Relaxed structures: Mo3Ga on amorphous ZrO2

The learned potential PET-MAD made the oxide and the electrode by melting and quenching. DFT then relaxed the atoms toward forces of 0.1 eV/Å.

A periodic stack of oxide and electrode (Ga19Mo55O84Zr42), relaxed in r2SCAN:
200
Lattice="10.5 0 0 0 10.5 0 0 0 25.9886" pbc="T T T"
Zr 3.913 9.478 0.003
Zr 3.479 2.587 0.099
O 6.756 5.472 0.098
Zr 1.176 6.122 0.324
Zr 9.435 9.445 0.705
O 8.12 7.69 0.848
Zr 10.145 2.466 0.924
O 3.508 0.6 1.141
Zr 6.861 1.195 1.107
O 0.561 4.38 1.145
O 0.3 7.852 1.217
O 0.314 0.474 1.325
O 5.31 2.816 1.265
O 5.051 8.187 1.29
O 8.08 2.95 1.504
Zr 6.84 4.556 1.923
O 4.932 5.694 1.938
O 7.775 9.95 1.853
O 2.672 2.762 2.075
O 2.183 6.182 2.217
O 2.665 8.904 2.192
Zr 1.981 0.302 2.528
Zr 7.236 8.029 2.575
Zr 3.963 7.316 2.862
O 6.017 1.019 3.021
O 0.007 2.625 2.981
O 7.714 6.013 3.007
Zr 1.428 4.214 3.142
Zr 0.873 7.719 3.246
Zr 4.444 2.538 3.3
O 9.032 8.127 3.597
O 6.033 3.868 3.674
O 0.138 5.802 3.701
O 0.72 9.752 3.813
O 5.651 7.771 3.945
O 8.758 0.759 4.148
O 3.051 1.03 4.115
O 3.266 4.136 4.154
O 2.605 7.551 4.42
Zr 9.014 6.285 4.821
Zr 6.776 0.684 4.901
Zr 9.672 2.464 4.947
O 8.692 4.294 4.913
O 0.966 3.53 5.133
Zr 9.672 9.687 5.246
O 5.152 2.041 5.28
O 0.13 7.756 5.465
Zr 6.617 4.02 5.609
O 7.678 9.329 5.56
O 5.229 9.923 5.575
O 7.667 2.27 5.906
O 7.081 6.196 5.871
Zr 3.662 0.6 6.055
Zr 5.973 8.005 6.121
Zr 2.718 4.028 6.162
O 10.247 0.91 6.251
O 4.751 4.464 6.371
Zr 2.23 7.69 6.441
O 4.197 7.454 6.561
O 1.94 5.727 6.866
O 2.839 2.202 6.962
O 2.496 9.671 7.059
Ga 9.91 6.822 8.033
Ga 5.284 4.42 8.188
Mo 7.542 5.923 8.151
Mo 10.033 0.69 8.308
Ga 7.81 3.163 8.392
Ga 8.391 8.817 8.38
Ga 5.38 0.89 8.467
Ga 0.569 3.103 8.695
Mo 1.544 5.566 8.866
Mo 0.634 8.99 8.909
Mo 3.237 2.251 8.987
Mo 3.216 9.765 9.076
Ga 5.397 6.574 9.489
Mo 7.675 0.755 9.563
Mo 6.109 9.085 9.635
Mo 9.177 4.901 9.879
Mo 3.5 4.617 10.052
Mo 2.972 7.462 10.094
Mo 1.698 0.793 10.306
Mo 5.753 3.039 10.403
Ga 9.719 1.997 10.676
Mo 0.042 6.961 10.709
Mo 7.683 7.172 10.791
Mo 9.291 9.654 10.785
Mo 4.766 0.844 11.086
Mo 0.922 4.004 11.159
Mo 4.724 8.479 11.686
Mo 1.623 8.961 11.695
Ga 7.419 4.598 11.822
Mo 7.512 1.558 12.027
Mo 3.29 3.061 12.035
Mo 4.995 5.728 12.041
Mo 2.075 6.088 12.133
Mo 7.068 9.571 12.342
Ga 1.09 1.769 12.542
Mo 9.597 5.554 12.956
Mo 9.534 8.037 13.005
Mo 2.97 0.054 13.184
Mo 9.311 3.011 13.22
Mo 5.599 3.196 13.187
Mo 9.725 0.206 13.26
Mo 6.965 7.048 13.287
Ga 1.345 4.063 13.8
Ga 2.999 7.979 13.837
Mo 5.442 0.542 13.88
Mo 3.955 5.267 14.334
Mo 7.281 4.611 14.558
Ga 3.669 2.406 14.686
Mo 0.992 6.449 14.683
Mo 5.37 8.621 14.731
Mo 0.7 9.208 14.908
Mo 8.019 9.62 14.899
Mo 1.255 1.672 15.053
Mo 7.62 1.769 15.065
Mo 8.904 6.951 15.47
Mo 9.789 3.987 15.692
Mo 3.249 10.075 15.837
Mo 5.849 6.398 15.976
Mo 5.42 3.559 16.245
Mo 9.828 0.969 16.251
Mo 2.229 4.266 16.252
Mo 2.532 7.428 16.391
Mo 5.632 0.421 16.465
Ga 7.08 8.424 16.982
Ga 3.195 2.013 17.146
Mo 10.078 8.601 17.096
Ga 7.921 5.245 17.204
Ga 0.303 5.947 17.161
Mo 1.414 0.066 17.405
Mo 7.797 2.735 17.403
Mo 4.146 5.489 17.442
Ga 7.999 0.043 17.632
Mo 0.386 2.961 17.642
Ga 4.619 8.358 17.639
O 5.929 3.05 18.218
O 4.549 5.126 19.329
O 1.882 0.173 19.373
Zr 6.866 7.271 19.55
O 10.488 8.312 19.452
O 0.121 3.47 19.722
O 5.37 0.879 19.767
O 8.471 6.028 19.812
Zr 10.483 6.404 19.834
O 7.774 2.216 19.949
Zr 5.252 3.166 20.092
O 1.842 5.65 20.234
O 7.295 9.033 20.245
O 3.3 2.295 20.309
Zr 3.651 0.126 20.542
Zr 8.635 3.936 20.547
Zr 3.622 6.639 20.506
O 2.917 8.637 20.663
Zr 0.757 9.672 20.71
Zr 7.081 0.467 20.805
Zr 1.887 3.637 20.821
O 6.665 4.44 21.122
O 5.533 7.11 21.086
O 9.44 10.367 21.127
O 3.751 4.501 21.589
O 10.088 5.303 21.625
O 5.81 2.221 21.99
O 2.168 0.387 22.059
O 5.256 10.078 22.074
O 8.819 3.14 22.452
O 0.468 8.467 22.467
O 3.384 6.879 22.613
O 1.51 3.527 22.809
Zr 5.415 8.025 22.938
Zr 9.027 9.306 22.874
O 7.542 0.329 22.96
O 7.55 7.916 22.983
Zr 6.344 4.091 23.136
Zr 3.176 4.792 23.52
O 10.176 0.51 23.649
Zr 10.033 4.781 23.582
Zr 5.401 1.096 23.686
O 7.958 5.258 23.654
Zr 2.098 8.001 23.741
O 5.15 5.604 23.82
O 3.912 9.011 23.917
Zr 1.625 0.883 23.997
Zr 8.682 1.826 24.011
O 4.384 3.117 24.036
O 1.44 5.941 24.087
O 6.804 2.487 24.47
O 3.608 0.923 24.66
O 9.169 8.784 24.834
Zr 7.919 6.94 24.94
O 5.901 7.734 24.919
O 9.757 3.258 24.953
O 1.71 9.634 24.977
O 9.815 6.095 25.207
O 5.805 0.189 25.64
O 1.536 2.212 25.571
O 3.246 4.747 25.721
O 2.956 7.391 25.664
O 8.704 0.954 25.971
Zr 4.838 6.254 25.962

A periodic stack of oxide and electrode (Ga19Mo55O84Zr42), relaxed in r2SCAN:
200
Lattice="10.5 0 0 0 10.5 0 0 0 26.2354" pbc="T T T"
Zr 6.65 5.791 0.119
O 5.479 10.348 0.074
Zr 1.722 3.233 0.39
O 2.626 1.387 0.545
Zr 6.926 1.14 0.71
Zr 9.063 3.613 0.651
O 0.299 4.825 1.079
O 2.681 6.688 1.201
Zr 8.785 8.928 1.361
O 10.453 2.305 1.464
O 10.317 7.349 1.587
Zr 1.685 8.68 1.598
O 7.456 3.037 1.716
O 8.378 5.366 1.79
O 3.043 3.622 1.934
O 5.587 5.324 1.932
O 0.044 9.865 2.102
O 8.058 0.385 2.228
O 5.459 1.487 2.22
Zr 3.461 1.516 2.514
O 3.155 9.979 2.46
O 7.608 8.061 2.638
Zr 3.473 5.557 2.681
Zr 10.244 5.806 2.931
Zr 10.091 1.072 3.094
Zr 7.058 4.625 3.199
O 1.545 1.513 3.459
O 1.939 8.096 3.557
O 4.388 7.077 3.704
O 5.618 9.816 3.742
O 1.557 5.387 3.754
Zr 6.694 1.122 3.954
O 8.602 2.123 4.111
Zr 3.811 9.019 4.234
O 6.149 3.202 4.251
O 9.016 4.763 4.27
O 9.895 7.283 4.365
Zr 6.898 8.383 4.473
O 3.801 1.41 4.562
O 3.857 4.61 4.711
O 6.796 6.17 4.751
O 7.951 10.1 4.752
O 10.459 0.453 5.157
O 0.648 3.114 5.44
Zr 1.166 7.699 5.405
Zr 1.89 1.226 5.494
Zr 4.841 6.266 5.745
O 2.435 9.622 5.692
Zr 9.203 2.995 5.845
Zr 1.971 4.644 5.814
O 5.187 8.25 5.761
O 6.067 1.319 5.94
Zr 4.849 2.951 5.88
Zr 8.824 6.205 5.915
O 2.819 6.67 5.996
O 8.084 8.049 6.249
O 0.316 5.856 6.29
Zr 9.104 9.926 6.421
O 2.88 2.817 6.529
O 8.116 4.479 6.683
O 8.4 1.373 6.824
O 0.267 8.768 6.853
O 5.208 4.675 6.983
Mo 6.527 1.56 7.932
Mo 1.865 9.681 7.954
Ga 4.472 10.267 8.502
Mo 3.161 2.125 8.575
Ga 8.085 3.939 8.666
Ga 2.694 5.091 8.728
Mo 9.055 1.524 8.796
Mo 0.431 3.742 8.791
Mo 5.385 3.703 9.075
Ga 9.728 9.411 9.192
Ga 6.097 6.787 9.333
Mo 0.972 1.129 9.378
Mo 3.024 8.063 9.367
Mo 7.106 10.168 9.466
Ga 9.492 5.937 9.675
Mo 2.642 3.242 10.719
Ga 4.17 5.762 10.71
Mo 8.054 7.949 10.687
Mo 5.071 8.792 10.662
Mo 4.927 1.25 10.771
Mo 7.422 2.089 10.846
Mo 2.602 10.381 10.799
Mo 9.95 3.451 10.89
Mo 7.094 4.89 10.869
Mo 1.341 5.657 10.952
Ga 0.215 8.018 11.196
Mo 9.569 0.273 11.369
Mo 5.195 3.71 12.042
Mo 2.777 7.725 11.959
Mo 6.821 10.15 12.142
Mo 1.123 1.834 12.297
Mo 8.957 5.989 12.441
Mo 6.006 7.085 12.447
Ga 8.382 3.404 13.016
Mo 1.097 9.698 13.011
Mo 3.508 1.921 13.119
Ga 0.647 4.381 13.149
Mo 3.262 5.308 13.228
Mo 8.76 8.773 13.171
Mo 4.117 9.919 13.169
Mo 6.274 1.802 13.451
Mo 0.357 6.923 13.837
Mo 9.652 1.161 13.899
Mo 6.659 5.064 13.94
Ga 6.08 8.846 14.404
Ga 2.526 8.113 14.579
Mo 4.62 6.577 14.878
Mo 2.059 0.473 14.991
Mo 8.067 7.109 15.017
Mo 1.806 3.052 15.098
Mo 4.522 3.587 15.153
Mo 8.06 10.373 15.223
Mo 9.572 4.426 15.362
Mo 10.476 9.17 15.351
Mo 7.549 2.716 15.507
Mo 1.957 5.561 15.548
Mo 5.349 0.89 15.663
Mo 10.057 1.622 16.506
Mo 3.646 9.398 16.489
Mo 6.442 5.035 16.579
Ga 10.218 6.755 16.589
Ga 6.458 8.958 16.904
Mo 2.959 1.841 17.084
Mo 3.573 4.598 17.278
Mo 2.233 7.511 17.286
Mo 0.707 3.703 17.375
Ga 7.561 0.921 17.598
Mo 5.73 2.868 17.647
Ga 4.863 6.946 17.552
Mo 9.088 9.078 17.588
Ga 1.156 10.267 17.553
Ga 7.84 6.789 17.836
Ga 8.474 3.674 17.856
Mo 4.779 0.484 18.145
O 0.783 4.403 19.334
O 4.685 9.418 19.408
O 1.857 7.756 19.452
O 3.582 4.252 19.608
O 5.93 3.088 19.686
O 8.719 9.403 19.824
O 8.593 3.718 19.867
Zr 2.352 5.726 19.903
Zr 6.623 8.813 19.932
Zr 10.48 8.423 20.231
Zr 4.125 2.522 20.44
O 9.851 6.581 20.735
Zr 3.283 8.894 20.722
O 6.767 0.124 20.935
O 10.438 0.9 20.921
Zr 10.143 4.476 20.969
O 3.723 6.856 21.01
O 6.937 7.137 21.026
Zr 7.09 3.54 21.281
O 3.461 0.537 21.355
O 1.419 9.361 21.558
Zr 8.727 0.175 21.656
O 1.447 5.363 21.778
O 5.093 8.79 21.751
O 5.499 2.309 22.067
Zr 1.555 1.093 22.157
O 5.753 4.791 22.236
O 9.467 8.782 22.171
O 8.153 2.117 22.345
O 2.881 2.954 22.3
O 8.524 4.848 22.282
Zr 5.175 6.716 22.441
O 0.3 3.109 22.534
Zr 8.472 6.871 22.462
Zr 5.466 0.206 22.653
O 10.06 0.487 23.483
Zr 1.715 4.383 23.533
O 7.179 10.109 23.493
O 6.834 7.249 23.644
O 3.804 5.652 23.699
Zr 4.744 3.541 23.806
O 2.263 7.945 23.758
Zr 0.568 8.908 23.788
O 2.032 0.232 23.93
O 9.963 7.02 23.87
Zr 9.38 2.268 23.95
O 4.7 9.349 24.122
O 4.784 1.516 24.295
O 2.953 3.487 24.973
O 0.263 3.274 25.098
O 1.468 5.752 25.133
Zr 6.543 8.895 25.086
O 5.901 4.305 25.213
Zr 3.601 0.16 25.342
Zr 3.153 7.036 25.303
O 8.607 5.067 25.487
O 8.186 2.198 25.575
Zr 10.091 6.473 25.844
O 5.241 7.141 25.788
O 0.23 8.586 25.775
O 7.967 10.025 26.092
O 7.962 7.493 26.167
O 2.874 8.934 26.195

A periodic stack of oxide and electrode (Ga19Mo55O84Zr42), relaxed in r2SCAN:
200
Lattice="10.5 0 0 0 10.5 0 0 0 25.9481" pbc="T T T"
O 2.695 1.998 0.049
Zr 7.348 1.937 0.11
Zr 3.659 3.964 0.184
O 9.122 3.163 0.345
O 5.439 5.157 0.409
O 1.387 8.013 0.489
O 8.473 0.386 0.767
O 0.616 0.592 0.774
O 9.379 8.66 0.774
O 6.01 0.001 0.987
O 2.523 5.478 0.977
O 3.073 9.986 1.092
O 7.802 5.51 1.603
O 0.958 3.073 1.737
O 10.423 5.597 1.77
O 6.989 8.144 1.843
O 7.069 2.853 1.889
Zr 5.731 6.475 1.949
O 4.301 7.86 1.985
Zr 2.26 1.396 2.105
Zr 9.072 7.109 2.152
O 3.64 3.518 2.285
Zr 2.234 8.435 2.324
O 4.252 1.105 2.431
Zr 9.75 10.366 2.37
Zr 9.032 3.702 2.486
Zr 1.828 4.699 2.827
Zr 5.239 9.68 2.804
O 0.067 8.314 2.987
O 1.312 10.319 3.031
Zr 5.497 2.491 3.115
O 9.585 1.759 3.194
O 2.102 6.65 3.445
O 6.291 0.677 3.805
O 5.603 5.903 3.786
O 3.517 9.493 3.854
O 8.691 9.715 3.987
O 7.861 3.881 4.138
O 10.464 4.172 4.074
O 8.765 6.822 4.144
O 1.973 1.92 4.279
O 6.091 8.65 4.442
O 2.594 4.571 4.808
O 5.074 3.047 4.931
Zr 10.052 8.439 5.067
Zr 2.229 10.423 5.113
Zr 10.447 2.205 5.158
O 1.59 8.487 5.369
Zr 7.222 10.051 5.418
O 0.168 0.21 5.493
Zr 9.094 5.182 5.456
Zr 2.182 6.433 5.541
Zr 5.953 6.927 5.488
O 0.121 6.451 5.991
O 4.052 6.952 5.993
Zr 3.245 3.052 6.11
O 7.183 5.47 6.141
Zr 6.723 3.36 6.214
O 7.022 1.347 6.268
O 3.395 0.962 6.415
O 8.96 3.277 6.369
O 8.508 8.572 6.364
O 1.178 2.9 6.603
O 4.994 3.738 7.335
Ga 5.944 8.955 8.008
Mo 3.882 7.084 8.086
Mo 0.27 6.044 8.187
Mo 9.138 9.152 8.245
Mo 7.32 0.936 8.267
Mo 3.591 0.511 8.431
Ga 1.454 8.453 8.397
Mo 1.182 3.726 8.461
Mo 8.831 3.42 8.616
Mo 3.577 4.512 8.628
Ga 9.925 1.056 8.659
Ga 8.032 6.014 8.93
Mo 6.057 3.253 9.191
Mo 1.617 0.114 9.807
Mo 5.675 6.609 9.761
Mo 3.791 8.724 9.895
Mo 5.682 0.429 9.986
Mo 3.279 2.325 10.126
Mo 2.166 6.357 10.085
Mo 10.013 7.68 10.216
Mo 7.639 9.118 10.19
Mo 9.869 4.779 10.562
Mo 0.42 2.33 10.694
Mo 8.207 1.946 10.871
Ga 4.586 4.719 11.021
Ga 9.888 10.24 11.084
Mo 7.285 4.206 11.315
Mo 1.602 8.501 11.477
Mo 1.988 4.326 11.576
Ga 8.052 6.729 11.664
Mo 5.667 8.271 11.71
Mo 5.24 2.282 11.826
Mo 3.805 10.482 11.809
Ga 6.68 0.098 12.49
Mo 3.316 6.591 12.522
Mo 0.262 6.098 12.675
Mo 2.233 2.252 12.905
Mo 9.829 3.465 13.056
Mo 5.895 6.095 13.166
Ga 10.053 8.631 13.17
Mo 9.255 0.904 13.293
Mo 1.776 10.303 13.418
Mo 4.346 3.981 13.516
Mo 7.014 2.562 13.708
Mo 7.528 8.266 13.851
Mo 4.549 8.802 14.13
Mo 8.158 5.245 14.199
Mo 4.53 0.988 14.282
Mo 1.65 4.804 14.407
Mo 1.885 7.883 14.442
Mo 0.733 2.123 14.984
Mo 7.029 10.448 15.105
Mo 3.859 6.028 15.228
Mo 9.951 10.052 15.402
Mo 10.144 7.057 15.549
Mo 3.425 2.756 15.589
Mo 8.594 2.242 15.685
Mo 6.264 4.473 15.656
Mo 6.1 7.364 15.699
Mo 2.44 0.101 15.902
Mo 9.807 4.445 16.008
Ga 5.983 1.992 16.453
Ga 3.578 8.222 16.663
Mo 1.637 6.21 16.835
Ga 8.148 8.56 16.775
Mo 5.612 9.827 16.918
Ga 7.984 6.016 16.993
Ga 1.489 3.62 17.118
Ga 0.959 8.798 17.105
Mo 0.342 1.081 17.29
Ga 4.112 4.495 17.415
Ga 8.17 0.431 17.663
Ga 3.878 1.222 17.687
Ga 7.771 3.544 17.842
O 1.375 6.31 18.885
O 0.259 1.71 19.379
O 4.296 4.228 19.358
O 4.014 1.181 19.612
Zr 3.709 9.456 19.567
O 7.088 3.402 19.678
O 9.467 8.117 19.782
O 1.708 9.482 19.753
Zr 3.054 5.768 19.92
O 3.963 7.477 19.857
Zr 10.397 10.174 19.872
O 9.582 4.499 20.109
Zr 10.483 6.423 20.305
Zr 5.191 2.648 20.369
Zr 7.473 8.476 20.438
O 5.693 9.382 20.521
O 6.843 6.388 20.645
Zr 0.203 2.927 20.945
O 1.516 4.579 21.039
O 8.594 10.081 21.248
Zr 7.877 4.546 21.273
O 1.464 7.246 21.43
O 0.43 0.683 21.706
O 3.375 9.888 21.726
O 3.847 5.529 21.831
O 5.951 1.255 21.854
O 3.654 2.633 21.978
O 8.916 2.739 22.031
O 6.013 3.931 21.965
O 9.228 6.259 21.97
Zr 5.616 6.423 22.276
O 6.995 8.266 22.465
Zr 2.364 0.96 22.591
Zr 5.353 9.818 22.625
O 1.265 2.73 22.842
Zr 8.823 0.807 22.852
Zr 2.542 4.354 22.945
O 4.385 7.905 22.955
Zr 2.318 8.018 22.983
O 7.181 5.713 23.363
Zr 5.536 2.546 23.481
Zr 8.746 7.296 23.632
O 4.166 0.849 23.747
O 2.345 6.247 24.005
O 1.888 9.877 23.974
O 7.204 0.997 24.103
O 4.164 3.996 24.15
O 0.315 7.778 24.079
O 8.819 9.369 24.203
O 10.205 1.064 24.374
O 7.107 3.455 24.595
O 5.572 9.464 24.73
O 1.513 4.129 25.008
O 9.469 5.774 24.99
Zr 0.183 9.581 25.221
O 7.367 7.272 25.274
Zr 7.516 5.173 25.466
Zr 0.964 6.178 25.57
Zr 0.495 2.475 25.674
Zr 4.322 0.356 25.764
O 5.256 2.22 25.759
Zr 7.315 9.204 25.919

A periodic stack of oxide and electrode (Ga19Mo55O84Zr42), relaxed in r2SCAN:
200
Lattice="10.5 0 0 0 10.5 0 0 0 25.9921" pbc="T T T"
Zr 3.43 9.759 0.03
O 7.955 0.256 0.134
O 8.434 3.318 0.145
Zr 7.626 5.485 0.068
Zr 6.538 1.974 0.203
Zr 7.069 8.955 0.169
Zr 4.037 6.241 0.376
O 2.034 6.309 0.571
O 10.196 1.543 0.99
O 0.358 4.019 1.188
O 8.181 7.523 1.179
O 2.372 0.345 1.25
O 3.683 8.198 1.304
O 10.339 9.332 1.311
O 5.075 1.683 1.692
O 3.313 4.401 1.659
O 0.085 6.79 1.94
O 5.963 9.347 1.999
O 7.481 1.992 2.148
O 7.877 4.87 2.07
O 5.261 6.365 2.134
Zr 9.153 3.16 2.176
Zr 1.474 5.31 2.322
Zr 0.755 0.422 2.404
Zr 3.821 2.769 2.798
Zr 9.285 8.079 2.919
Zr 4.601 8.168 3.12
Zr 6.492 0.514 3.167
O 8.309 9.935 3.349
O 2.094 1.812 3.397
Zr 6.589 5.513 3.445
O 2.685 6.822 3.546
O 9.964 1.759 3.568
O 10.251 4.333 3.685
O 5.138 4.026 3.905
O 7.761 7.093 4.014
O 0.285 9.514 3.967
O 2.406 4.207 4.236
O 4.882 1.467 4.299
O 3.218 9.299 4.364
O 5.792 9.437 4.546
O 10.363 6.995 4.618
O 5.239 6.783 4.716
Zr 0.84 2.865 4.757
O 7.466 1.469 4.896
O 7.587 4.325 4.907
Zr 1.627 8.034 4.863
Zr 9.16 0.342 5.064
Zr 3.625 5.533 5.204
Zr 6.061 2.923 5.537
Zr 9.344 5.386 5.454
O 0.46 1.174 5.806
Zr 4.399 10.336 5.817
Zr 6.702 7.943 5.936
O 8.182 9.339 6.074
O 2.439 6.767 6.156
O 0.109 4.027 6.313
O 4.77 4.426 6.446
O 8.018 6.486 6.534
O 5.238 1.465 6.755
O 5.032 8.713 6.855
Ga 0.774 10.44 7.377
Mo 8.671 9.696 8.006
Ga 9.167 1.729 8.158
Mo 10.275 4.357 8.397
Mo 5.061 5.091 8.412
Mo 8.586 6.275 8.399
Ga 7.382 3.69 8.532
Mo 5.166 7.537 8.647
Mo 5.15 1.971 8.715
Ga 1.95 5.7 8.671
Mo 2.859 10.494 8.839
Ga 2.59 7.976 9.116
Mo 10.313 8.169 9.113
Mo 3.276 3.477 9.327
Ga 0.926 1.833 9.443
Mo 7.339 8.488 9.703
Ga 5.3 10.121 9.68
Mo 7.241 1.241 9.897
Mo 6.913 5.723 10.367
Mo 9.102 3.053 10.546
Mo 9.456 0.129 10.664
Mo 3.783 5.988 10.739
Mo 3.185 1.395 10.846
Mo 1.366 9.721 10.828
Mo 1.361 4.092 10.858
Ga 9.613 5.537 10.882
Mo 5.847 3.504 10.958
Mo 1.364 6.909 11.256
Mo 3.917 8.805 11.298
Mo 9.091 7.967 11.433
Mo 7.213 9.999 12.025
Mo 0.56 1.675 12.227
Ga 6.285 7.488 12.187
Mo 5.26 1.034 12.278
Mo 3.498 3.285 12.424
Mo 7.916 2.186 12.552
Mo 7.806 4.935 12.862
Ga 5.017 5.405 12.954
Mo 2.682 0.287 13.188
Mo 10.278 4.071 13.187
Mo 2.573 7.902 13.15
Mo 0.34 9.211 13.21
Mo 2.289 5.288 13.462
Mo 10.269 6.562 13.503
Mo 4.938 9.228 13.862
Ga 9.173 0.418 13.983
Ga 5.956 3.175 13.971
Mo 7.77 8.55 14.229
Ga 1.919 2.812 14.295
Mo 6.66 0.662 14.608
Mo 6.424 6.451 14.897
Mo 4.06 1.386 15.153
Mo 3.927 6.989 15.181
Mo 8.683 2.656 15.298
Mo 4.053 4.339 15.353
Mo 0.718 0.973 15.501
Mo 8.876 5.875 15.542
Mo 10.003 8.64 15.533
Mo 2.426 9.443 15.573
Mo 1.358 6.935 15.808
Mo 0.515 4.491 15.863
Ga 6.699 4.239 16.485
Mo 5.31 9.371 16.506
Mo 8.471 0.358 16.696
Mo 6.24 1.589 16.735
Ga 2.421 2.906 16.854
Ga 7.653 8.07 16.889
Ga 2.866 5.45 17.347
Mo 3.197 0.453 17.375
Mo 5.458 6.494 17.377
Mo 0.064 2.095 17.623
Ga 8.964 4.173 17.64
Ga 0.357 9.937 17.639
Mo 3.488 8.024 17.662
O 5.818 6.188 19.295
O 0.763 9.331 19.379
O 0.821 2.526 19.531
O 3.102 0.883 19.587
O 0.401 6.288 19.602
O 3.346 7.923 19.723
Zr 7.718 10.47 19.789
Zr 7.02 3.853 19.986
O 6.03 9.256 19.982
O 4.909 3.9 20.094
O 7.142 1.868 20.182
Zr 0.195 4.394 20.198
Zr 3.936 5.942 20.277
Zr 0.898 0.671 20.421
O 8.052 5.606 20.621
Zr 6.991 7.343 20.577
Zr 1.005 7.825 20.63
O 8.526 8.701 20.582
Zr 4.109 9.797 20.574
O 2.36 4.526 20.663
Zr 3.477 2.631 20.752
O 9.466 0.654 20.971
O 9.046 3.455 21.061
O 2.196 9.649 21.494
O 5.323 6.442 21.719
O 4.538 1.113 21.773
O 1.808 1.887 21.905
O 2.582 6.926 21.876
O 7.177 0.049 22.098
O 6.843 3.69 22.152
O 0.159 5.215 22.163
Zr 8.255 1.886 22.367
O 0.14 8.45 22.369
O 4.639 8.95 22.454
Zr 8.537 5.052 22.617
O 7.65 7.269 22.565
O 3.655 3.633 22.666
Zr 8.693 9.119 22.792
Zr 2.037 5.255 23.024
Zr 2.293 8.595 23.353
Zr 5.45 0.213 23.5
O 9.234 0.438 23.633
O 9.218 3.327 23.595
Zr 5.57 7.27 23.62
Zr 2.563 2.024 23.802
Zr 5.45 3.82 23.833
O 3.198 0.003 24.027
O 6.758 1.883 24.013
O 7.003 5.33 24.026
O 1.382 6.782 24.149
O 6.691 9.028 24.093
O 4.256 5.536 24.328
O 1.637 3.857 24.435
O 4.411 2.212 24.67
O 3.822 7.985 24.724
O 0.836 1.484 24.753
O 9.198 8.598 24.88
O 9.491 5.702 25.238
O 1.321 9.143 25.157
Zr 10.369 3.233 25.313
Zr 10.019 10.478 25.49
O 5.351 10.446 25.636
O 6.087 7.012 25.697
O 5.98 3.989 25.931
Zr 0.221 7.317 25.855
